Relaxed structures: R-3m AgInO2(01-12) on P-4m2 HgCdTe2(001) [zincblende (100)]

2 cells of AgInO2(01-12) on 2 of HgCdTe2(001), with [01-1-1] along [110]; the film is strained by −0.5% and −1.0% in the plane and +1.0% along its normal. The learned potential PET-MAD placed the film on the substrate, for up to three pairs of terminations. DFT then relaxed up to 6 Å on each side of the interface, with the rest of the substrate held and the rest of the film rigid, and the same atoms of each slab alone.

The interface (18 Ag, 8 Cd, 8 Hg, 18 In, 36 O and 16 Te atoms), relaxed in r2SCAN+rVV10:
104
Lattice="4.6089 4.6089 0 -4.6089 4.6089 0 0 0 64" pbc="T T F"
Hg 0.001 0.001 7.595
Te -0.002 2.632 7.713
Te 0.002 6.585 7.703
Cd -2.3 6.905 9.404
Cd 2.303 6.905 9.406
Te -2.317 4.601 11.038
Te 2.315 4.601 11.039
Hg 0 0 12.686
Hg 0 4.609 12.686
Te 0 2.304 14.331
Te 0 6.913 14.331
Cd -2.305 2.304 15.963
Cd 2.305 2.304 15.963
Te -2.304 4.609 17.595
Te 2.304 4.609 17.595
Hg 0 0 19.241
Hg 0 4.609 19.241
Te 0 2.304 20.887
Te 0 6.913 20.887
Cd -2.305 2.304 22.518
Cd 2.305 2.304 22.518
Te -2.304 4.609 24.15
Te 2.304 4.609 24.15
Hg 0 0 25.796
Hg 0 4.609 25.796
Te 0.04 2.323 27.428
Te -0.031 6.897 27.429
Cd 2.312 6.841 29
Cd 2.308 2.357 29.141
Te -2.692 4.544 30.673
Te 2.629 4.663 30.783
Hg -0.027 4.645 30.955
O 1.902 2.222 33.253
O -0.338 4.535 33.342
In -2.38 4.849 33.846
In -0.016 2.549 33.963
Ag 3.281 3.609 33.977
Ag 1.044 5.911 34.072
O -2.123 2.755 34.444
O 0.129 0.429 34.467
O -2.059 5.15 35.985
O 0.263 2.847 36.061
In 0.496 0.77 36.607
In -1.807 3.102 36.606
Ag -0.666 6.546 36.62
Ag 1.657 4.241 36.672
O 3.052 5.652 37.232
O 0.745 7.937 37.232
O 0.869 1.166 38.726
O -1.436 3.47 38.726
In -1.186 1.396 39.343
Ag 2.273 2.546 39.342
In -3.49 3.7 39.343
Ag -0.032 4.851 39.342
O 3.672 3.932 39.96
O 1.367 6.236 39.96
O -0.854 1.747 41.469
O -3.159 4.052 41.469
Ag 0.55 3.128 42.086
In 4.005 4.282 42.086
Ag -1.755 5.433 42.086
In 1.7 6.587 42.086
O 1.949 4.513 42.703
O -0.356 6.818 42.703
O 4.336 4.633 44.213
O 2.032 6.938 44.213
Ag 1.131 1.405 44.83
Ag -1.173 3.709 44.83
In 2.282 4.864 44.83
In -0.023 7.168 44.83
O 2.53 2.791 45.447
O 0.226 5.095 45.447
O 2.613 5.215 46.957
O 0.309 7.519 46.957
Ag -0.592 1.986 47.573
In 2.863 3.14 47.573
Ag -2.896 4.291 47.573
In 0.559 5.445 47.573
O 0.807 3.372 48.191
O -1.497 5.676 48.191
O 3.195 3.492 49.7
O 0.89 5.796 49.7
Ag -0.01 0.264 50.317
Ag -2.315 2.568 50.317
In 1.14 3.722 50.317
In -1.164 6.026 50.317
O 1.389 1.649 50.934
O -0.916 3.954 50.934
O 1.521 4.096 52.416
O -0.783 6.4 52.416
Ag 2.928 5.498 52.98
Ag 0.624 7.802 52.98
In 1.782 2.051 53.062
In -0.522 4.356 53.062
O -0.288 2.284 53.602
O -2.593 4.588 53.602
O 2.096 2.365 55.227
O -0.209 4.67 55.227
In -0.05 2.522 55.729
Ag 3.547 3.817 55.674
In -2.354 4.827 55.729
Ag 1.243 6.122 55.674
O 0.321 0.589 56.404
O -1.983 2.893 56.404

The strained slab of R-3m AgInO2(01-12) alone (18 Ag, 18 In and 36 O atoms), relaxed in r2SCAN+rVV10:
72
Lattice="4.6089 4.6089 0 -4.6089 4.6089 0 0 0 38.4" pbc="T T F"
O 1.954 2.245 7.638
O -0.35 4.55 7.638
In 0.017 2.613 8.298
In -2.287 4.917 8.298
Ag 3.333 3.624 8.37
Ag 1.028 5.928 8.37
O 0.175 0.467 8.799
O -2.129 2.771 8.799
O 0.259 2.855 10.416
O -2.045 5.16 10.416
In 0.494 0.785 10.968
In -1.81 3.089 10.968
Ag 1.651 4.245 11.045
Ag -0.654 6.549 11.045
O 3.055 5.65 11.601
O 0.75 7.954 11.601
O 0.877 1.178 13.094
O -1.428 3.482 13.094
In -1.178 1.408 13.711
Ag 2.281 2.559 13.711
In -3.482 3.713 13.711
Ag -0.024 4.863 13.711
O 3.68 3.944 14.328
O 1.375 6.249 14.328
O -0.846 1.76 15.838
O -3.151 4.064 15.838
Ag 0.558 3.14 16.454
In 4.013 4.294 16.454
Ag -1.747 5.445 16.454
In 1.708 6.599 16.454
O 1.957 4.526 17.072
O -0.348 6.83 17.072
O 4.344 4.646 18.581
O 2.04 6.95 18.581
Ag 1.139 1.417 19.198
Ag -1.165 3.722 19.198
In 2.289 4.876 19.198
In -0.015 7.18 19.198
O 2.538 2.803 19.815
O 0.234 5.107 19.815
O 2.621 5.227 21.325
O 0.317 7.531 21.325
Ag -0.584 1.999 21.942
In 2.871 3.153 21.942
Ag -2.888 4.303 21.942
In 0.567 5.457 21.942
O 0.815 3.384 22.559
O -1.489 5.689 22.559
O 3.203 3.504 24.069
O 0.898 5.808 24.069
Ag -0.002 0.276 24.685
Ag -2.307 2.58 24.685
In 1.148 3.734 24.685
In -1.156 6.039 24.685
O 1.397 1.661 25.302
O -0.908 3.966 25.302
O 1.529 4.108 26.784
O -0.775 6.413 26.784
Ag 2.936 5.51 27.348
Ag 0.632 7.815 27.348
In 1.79 2.063 27.43
In -0.514 4.368 27.43
O -0.28 2.296 27.971
O -2.585 4.601 27.971
O 2.104 2.378 29.595
O -0.201 4.682 29.595
Ag 3.555 3.83 30.043
Ag 1.251 6.134 30.043
In -0.042 2.535 30.098
In -2.347 4.839 30.098
O 0.329 0.601 30.772
O -1.975 2.905 30.772
